Relaxed structures from a DFT study of interstitial O near the interface of amorphous HfO2 on amorphous InGaZn4O7

They can include metastable forms and reference structures, such as a clean host or a free molecule. Learned potentials proposed many of the starting structures, and made any amorphous part.

A periodic cell (Ga22Hf80In22O315Zn88, charge -1, net moment 1 μB), relaxed in HSE06:
527
Lattice="11 11 0 -11 11 0 0 0 26.5684" pbc="T T T"
O -6.638 8.586 0.11
O 4.381 8.631 0.107
O -0.07 7.122 0.547
O 2.94 17.443 0.604
O -0.061 18.111 0.553
O 2.929 6.497 0.666
In 1.492 13.538 0.821
In 1.458 2.505 0.855
O -4.259 8.947 0.924
O 6.769 8.958 0.892
O -1.297 9.508 0.879
O -1.299 20.488 0.891
Zn 0.148 21.778 1.042
Zn -3.662 7.095 1.1
Zn 0.14 10.806 1.058
Zn -3.663 18.09 1.104
O -4.84 5.544 1.315
O -4.842 16.543 1.339
Zn -8.162 8.35 1.406
Zn 2.857 8.383 1.436
O 1.864 9.988 1.434
Zn -5.094 12.754 1.403
Zn 5.903 12.79 1.416
O 1.273 15.484 1.442
O 1.289 4.472 1.461
O -9.163 9.943 1.509
O -5.87 10.951 1.524
O 5.172 10.973 1.503
In -3.043 10.482 1.579
In 7.971 10.501 1.564
O -0.137 1.574 2.021
Zn 4.41 6.04 1.971
O -0.124 12.597 2.01
Zn 4.406 17.031 1.95
Zn 3.327 11.075 2.137
Zn -0.842 7.922 2.179
Zn -7.705 11.047 2.174
Zn -0.837 18.915 2.187
O -3.172 12.406 2.296
O 7.821 12.421 2.285
O 2.637 12.88 2.439
Zn -5.494 9.133 2.511
Zn 5.533 9.141 2.48
O -8.383 12.859 2.474
O -5.605 14.197 2.562
O 5.425 14.213 2.604
O -2.1 4.113 2.685
Zn -4.08 4.375 2.7
O -2.119 15.105 2.692
Zn -4.101 15.346 2.714
Ga -1.699 2.351 2.764
O -2.572 7.23 2.782
Ga -1.696 13.349 2.762
O -2.575 18.226 2.784
O -6.809 7.798 2.863
O 4.219 7.817 2.874
Zn 1.482 5.167 3.206
Zn 1.474 16.164 3.19
O 3.464 5.413 3.607
O -3.973 9.934 3.577
O 7.041 9.939 3.564
O 3.456 16.404 3.587
Zn 0.985 1.841 3.725
O 0.118 6.495 3.663
Zn 0.996 12.839 3.7
In -7.255 14.199 3.726
In 3.749 14.206 3.725
O 0.111 17.487 3.667
O -0.74 9.161 3.917
O -0.749 20.153 3.931
O -7.035 10.582 4.03
O 3.966 10.594 4.001
In -1.949 5.693 4.123
In -1.965 16.686 4.125
O 1.735 3.524 4.429
Zn -2.797 8.659 4.425
Zn 8.203 8.652 4.418
Zn -5.234 11.2 4.417
Zn 5.772 11.196 4.405
O 1.734 14.518 4.414
O -1.038 1.871 4.501
O -1.033 12.871 4.496
O -3.898 4.872 4.623
Ga 3.614 7.037 4.609
O 2.186 8.349 4.582
O -3.918 15.867 4.63
Ga 3.598 18.025 4.605
O 2.176 19.347 4.594
Zn -0.866 10.937 4.718
Zn 10.136 10.931 4.726
Ga 0.403 7.942 4.775
Ga 0.395 18.933 4.783
O -5.98 13.077 5.044
O 5.022 13.069 5.037
O -9.735 11.297 5.103
O 1.273 11.298 5.083
Ga -8.278 10.02 5.185
Ga 2.736 10.026 5.171
Zn -4.628 14.358 5.525
Zn 6.375 14.356 5.491
O -2.714 7.182 5.666
O -5.958 7.382 5.689
O 5.048 7.384 5.702
O -2.721 18.177 5.671
Zn 1.054 4.675 5.906
O -0.949 4.947 5.859
Zn 1.046 15.672 5.887
O -0.959 15.945 5.86
Zn -1.427 3.05 6.101
Zn -4.477 6.145 6.075
O -2.118 10.418 6.098
O 8.892 10.416 6.113
Zn -1.43 14.044 6.1
Zn -4.481 17.142 6.089
O 2.384 6.081 6.241
O 2.385 17.078 6.206
O -5.01 10.832 6.403
O 6.001 10.829 6.392
O 0.087 7.933 6.578
Ga 1.197 12.334 6.641
O 0.085 18.924 6.589
Ga 1.193 1.334 6.661
O -3.226 13.411 6.742
O 7.775 13.412 6.738
Zn -5.695 8.944 6.83
Zn 5.319 8.949 6.835
Zn -6.324 12.313 6.78
Zn 4.687 12.309 6.771
O 0.479 2.985 6.928
O -7.732 9.483 6.9
O 3.284 9.49 6.886
Ga -3.333 11.5 6.947
Ga 7.672 11.499 6.948
O 0.478 13.983 6.91
O -5.632 15.512 6.914
O 5.374 15.507 6.883
In -1.533 6.558 7.319
Zn -0.829 9.571 7.337
In -1.538 17.555 7.325
O -8.14 12.108 7.405
O 2.866 12.108 7.38
Zn 3.722 16.32 7.443
Zn -0.828 20.563 7.359
Zn 3.718 5.325 7.486
Zn 2.009 18.674 7.547
Zn 2.01 7.666 7.559
O 0.111 0.289 7.72
O 0.107 11.298 7.703
O -3.359 5.533 7.988
O -3.359 16.528 8.009
O -4.73 8.321 8.42
O 6.281 8.321 8.425
In 6.591 14.676 8.431
Ga -8.321 10.451 8.501
Ga 2.69 10.457 8.486
O -5.755 13.035 8.511
O 5.257 13.031 8.501
In -4.421 14.678 8.463
Zn 0.649 3.889 8.725
O -0.316 5.573 8.729
O -1.644 8.4 8.711
Zn 0.659 14.886 8.701
O -0.311 16.568 8.729
O -1.641 19.392 8.735
O 3.493 6.871 8.797
O -3.314 11.255 8.752
O 7.688 11.253 8.755
O 3.495 17.878 8.755
O 2.609 4.154 8.941
O 1.468 9.103 8.852
O 2.619 15.145 8.875
O 1.461 20.093 8.871
Zn -7.67 13.367 9.233
Zn 3.341 13.366 9.201
Ga 0.274 11.934 9.434
Ga 0.267 0.922 9.451
In -4.232 6.482 9.616
O -6.8 10.238 9.633
O 4.214 10.243 9.623
Zn -5.26 11.543 9.628
Zn 5.764 11.544 9.625
In -4.233 17.487 9.632
Zn -6.434 8.295 9.685
Zn 4.577 8.297 9.68
O -0.3 2.591 9.823
In -3.334 9.349 9.811
In 7.684 9.353 9.834
O -8.934 11.794 9.83
O 2.075 11.805 9.804
O -0.293 13.603 9.811
O 5.382 15.923 10.034
O -5.614 15.923 10.077
In -0.125 8.945 10.221
In -0.118 19.935 10.255
O -0.876 10.906 10.368
O 10.114 10.892 10.379
Zn -2.725 12.351 10.442
Zn 8.301 12.368 10.436
O -3.61 14.123 10.424
O 7.398 14.136 10.405
In 3.32 16.536 10.396
In 3.334 5.529 10.46
Ga -0.694 5.934 10.468
Ga -0.702 16.908 10.464
O -2.534 6.102 10.878
O -4.775 8.018 10.93
O 6.233 8.04 10.93
O -2.54 17.096 10.894
O 0.53 7.171 11.021
O -6.894 13.109 11.047
O 4.11 13.106 11.03
O -4.079 11.003 11.098
O 6.948 11.026 11.111
O 0.492 18.153 11.066
Zn -5.4 14.351 11.413
Zn 5.595 14.378 11.365
O -2.03 8.874 11.454
In 3.387 11.026 11.539
O -2.022 19.875 11.493
Zn -2.512 4.265 11.639
O -7.27 7.305 11.569
O 3.762 7.315 11.594
In -7.644 11.019 11.556
O -0.481 4.577 11.713
Zn -2.546 15.26 11.672
O -0.524 15.567 11.737
Zn -0.181 2.636 11.78
Zn -0.231 13.632 11.767
O 1.636 9.931 11.945
O -9.395 9.91 11.984
Zn 2.043 8.062 12.062
O 2.485 15.678 12.093
Zn 2.02 19.03 12.113
O 2.491 4.678 12.209
Zn -1.553 10.621 12.222
Zn 9.457 10.63 12.248
O -1.898 12.598 12.332
O 9.133 12.617 12.312
Zn 2.785 13.715 12.386
Zn -2.729 7.415 12.522
Zn -8.124 13.655 12.517
Zn -2.662 18.386 12.546
Ga -5.843 7.971 12.59
Ga 5.195 8.011 12.598
O -6.261 9.769 12.603
O 4.796 9.82 12.616
Zn -4.605 10.773 12.949
O 1.075 1.898 13.003
Zn 6.459 10.819 12.973
O 1.055 12.902 12.958
Zn 0.696 5.435 13.064
O -5.788 14.979 13.234
O 5.187 14.988 13.198
Zn 0.38 16.572 13.172
O -4.483 6.989 13.408
O 6.569 7.028 13.418
O -7.206 11.975 13.472
O 3.757 11.991 13.455
O -2.762 4.105 13.559
O -2.792 15.073 13.591
O 1.472 7.169 13.672
Zn -9.949 10.884 13.726
Zn 1.072 10.896 13.672
Zn 3.486 16.003 13.746
O 1.457 18.142 13.723
O -0.742 9.957 13.826
O -4.455 12.563 13.799
O 6.61 12.626 13.834
Zn 3.588 4.919 13.874
O -1.473 6.695 13.876
Ga -2.739 13.251 13.903
Ga 8.338 13.28 13.894
O -1.39 17.644 13.899
O -0.784 20.981 13.887
Zn -4.463 5.074 13.971
Zn -4.443 16.097 13.971
O -3.771 9.522 14.233
Zn -0.211 8.099 14.281
O 7.244 9.588 14.305
O 2.974 14.183 14.437
Zn -0.223 19.144 14.392
Zn -7.014 10.196 14.537
O 3.017 3.114 14.551
O -0.018 4.321 14.631
O -6.52 8.117 14.623
O 4.533 8.165 14.618
Zn 4.094 10.287 14.578
Hf 4.852 13.242 14.686
O -0.093 15.286 14.708
O -8.897 9.663 14.932
O 2.209 9.759 14.886
Hf -6.08 13.138 14.887
Hf 1.143 2.702 15.015
Hf 1.134 13.715 14.969
O 9.384 12.556 15.22
Hf -1.692 5.29 15.336
Hf -2.191 10.252 15.344
O -1.839 12.473 15.291
Hf 2.575 7.729 15.364
Hf 8.823 10.278 15.436
Hf 2.54 18.671 15.444
O 3.032 5.769 15.506
Hf -4.478 7.841 15.511
Hf 6.567 7.879 15.509
Hf -1.693 16.298 15.504
O 3.097 16.727 15.485
O -3.722 5.895 15.612
O -9.971 11.868 15.622
O 0.947 11.886 15.565
O -3.705 16.928 15.621
O -6.487 11.461 16.012
O 4.809 11.686 16.008
O 0.659 7.805 16.101
O -2.526 8.316 16.142
O 5.102 14.763 16.071
O -5.969 14.905 16.052
O -2.473 19.316 16.139
O -2.78 3.779 16.226
O 0.621 18.628 16.157
O -2.777 14.832 16.348
O -0.644 9.901 16.521
O 7.602 11.447 16.558
O -4.566 12.97 16.599
O -0.585 20.862 16.562
O -3.421 11.108 16.656
Hf 1.358 10.3 16.844
O 1.78 14.34 16.801
O 1.751 3.373 16.853
Hf -9.599 10.342 16.939
O -5.606 6.565 17.017
O 5.369 6.611 16.975
O -5.198 9.086 16.953
O 5.891 9.127 16.974
O -1.18 6.018 17.145
O 2.923 8.779 17.13
Hf 3.313 4.674 17.207
O -8.12 8.764 17.208
Hf 8.752 13.096 17.23
Hf 3.383 15.612 17.173
Hf -2.463 13.015 17.335
O -1.225 16.978 17.331
Hf -4.393 4.734 17.372
Hf -4.465 15.8 17.352
Hf -0.849 8.027 17.465
Hf -5.227 11.129 17.589
Hf -0.764 18.974 17.592
Hf 5.884 11.088 17.658
O 1.986 11.725 18.029
O -0.793 3.512 18.121
Hf 4.476 7.961 18.148
O -8.996 11.791 18.123
O -0.814 1.008 18.245
Hf -6.494 7.952 18.17
O -0.848 11.937 18.206
O -0.852 14.379 18.189
O 7.248 13.875 18.326
O 2.998 17.234 18.327
O 2.973 6.284 18.387
Hf 0.89 2.347 18.541
Hf 0.893 13.299 18.454
O -6.132 15.289 18.504
O 4.904 15.274 18.526
O 0.444 9.357 18.576
O -3.322 5.851 18.743
O -3.446 14.362 18.689
O 0.376 20.495 18.682
O -3.48 17.008 18.755
O -2.212 8.763 18.928
O 4.742 9.904 18.933
O -2.218 19.714 18.902
O -6.239 9.923 18.956
O 7.508 11.309 19.012
O -3.425 11.695 18.959
O 2.307 3.85 19.223
Hf -1.462 5.142 19.204
O 5.097 12.494 19.207
O -5.929 12.556 19.215
O 2.333 14.806 19.153
Hf -1.869 15.816 19.246
O 0.25 6.856 19.325
O 0.472 18.076 19.356
Hf 9.384 10.625 19.576
Hf -1.665 10.712 19.588
O -5.353 7.483 19.838
O 5.555 7.47 19.832
Hf 1.827 16.707 20.039
Hf 1.809 5.704 20.138
Hf 4.17 14.221 20.088
Hf -6.822 14.254 20.099
Hf 7.628 7.685 20.197
Hf -3.33 7.755 20.295
Hf 7.202 13.006 20.31
O -2.381 3.678 20.407
Hf 1.051 8.802 20.361
O 0.746 12.945 20.45
Hf 1.096 19.791 20.419
O 0.617 2.033 20.538
Hf -6.642 11.017 20.537
Hf 4.38 10.967 20.549
Hf -3.77 13.091 20.539
O -8.585 10.35 20.587
O 2.41 10.314 20.571
O -0.1 15.686 20.606
O 2.674 7.584 20.722
O 2.777 18.562 20.687
O -0.08 4.7 20.754
O 8.989 12.163 20.822
O -2.027 17.413 20.815
O -2.036 6.451 20.946
O -1.928 12.258 20.891
O -2.408 14.744 20.915
O -0.146 10.356 21.025
O 5.873 14.409 21.115
O -5.154 14.518 21.142
O -0.13 21.359 21.072
O 3.534 5.023 21.212
O 3.381 12.646 21.223
O -7.671 12.7 21.199
O 3.492 15.921 21.211
O 8.351 9.533 21.286
O -2.686 9.603 21.282
O -4.828 11.501 21.39
O 6.181 11.508 21.418
Hf -1.014 2.771 21.581
Hf -0.734 13.775 21.565
Hf -6.311 7.432 21.684
Hf 4.67 7.39 21.681
Hf -9.427 11.743 21.842
O 4.731 9.448 21.89
O -6.297 9.48 21.895
Hf 1.637 11.703 21.873
O 6.72 7.948 22.108
O -0.059 8.014 22.064
O -0.088 18.96 22.078
O -4.279 8.025 22.165
O 1.336 16.896 22.285
O 1.369 5.935 22.352
Hf -0.856 16.887 22.378
Hf -0.806 5.921 22.49
O -5.238 5.911 22.617
O 5.662 5.916 22.707
Hf 6.655 9.998 22.651
Hf -4.438 10.063 22.745
O 7.837 13.554 22.669
Hf -1.137 9.889 22.847
O -3.52 13.358 22.778
O 1.578 14.153 22.824
O -0.151 12.146 22.926
Hf -1.099 20.857 22.862
O -0.164 1.175 22.958
O 1.743 3.249 23
O -9.448 9.689 22.997
O 1.632 9.759 23.018
Hf -4.477 15.111 23.019
Hf 6.496 15.078 22.967
Hf 2.819 15.582 23.106
O -0.703 3.961 23.209
Hf 2.95 4.689 23.16
O -0.739 14.96 23.215
O 3.539 7.305 23.384
Hf 1.526 7.737 23.44
O -2.765 16.53 23.38
O 3.555 18.312 23.356
O -2.734 5.482 23.456
O 8.286 10.897 23.544
Hf 1.506 18.654 23.459
O -2.736 10.87 23.615
O 4.549 14.499 23.608
O -6.39 14.503 23.68
O -2.155 8.261 23.766
O -8.627 11.955 23.768
O 2.373 11.999 23.814
O -2.197 19.296 23.8
Hf -3.897 7.086 24.084
Hf 7.085 7.098 24.1
O -5.318 11.53 24.245
O 5.712 11.658 24.256
Hf 0.518 2.476 24.504
O -0.042 6.74 24.478
O -4.967 8.868 24.51
O 6.07 8.924 24.462
Hf 0.478 13.445 24.51
O -0.078 17.716 24.487
Hf 7.74 12.507 24.628
O -0.229 9.693 24.734
Hf -3.319 12.513 24.681
O 2.397 16.697 24.782
O -0.25 20.683 24.771
Zn -1.891 4.138 24.884
O 2.462 5.657 24.888
Hf -6.966 12.87 24.853
Hf 4.071 12.888 24.855
Zn -1.868 15.169 24.92
Hf -9.188 10.413 24.985
Hf 1.841 10.436 25.026
O -3.776 14.647 25.011
O 7.127 14.562 24.955
O -1.483 2.125 25.112
O -1.496 13.079 25.072
O -5.41 6.108 25.235
O 5.586 6.147 25.288
O 2.118 8.415 25.277
O 2.116 19.397 25.269
Hf -7.105 7.143 25.433
Hf 3.879 7.161 25.476
O 2.351 13.966 25.516
O 2.389 2.876 25.611
Hf -1.152 8.111 25.634
Hf -1.169 19.092 25.646
O -0.024 4.115 25.741
O -0.05 15.099 25.745
O -7.374 11.017 25.776
O 3.661 11.04 25.774
O -2.816 7.024 25.901
O -2.819 17.978 25.903
O 0.799 0.874 26.04
Hf 5.56 10.19 26.044
Hf -5.483 10.162 26.071
O 0.81 11.905 26.052
O -3.778 11.376 26.346
O 7.279 11.387 26.304
O -5.844 13.576 26.334
Zn -5.097 15.41 26.283
Zn 5.882 15.407 26.261
Hf 1.074 5.648 26.405
O 5.041 13.635 26.409
Hf 1.067 16.649 26.37
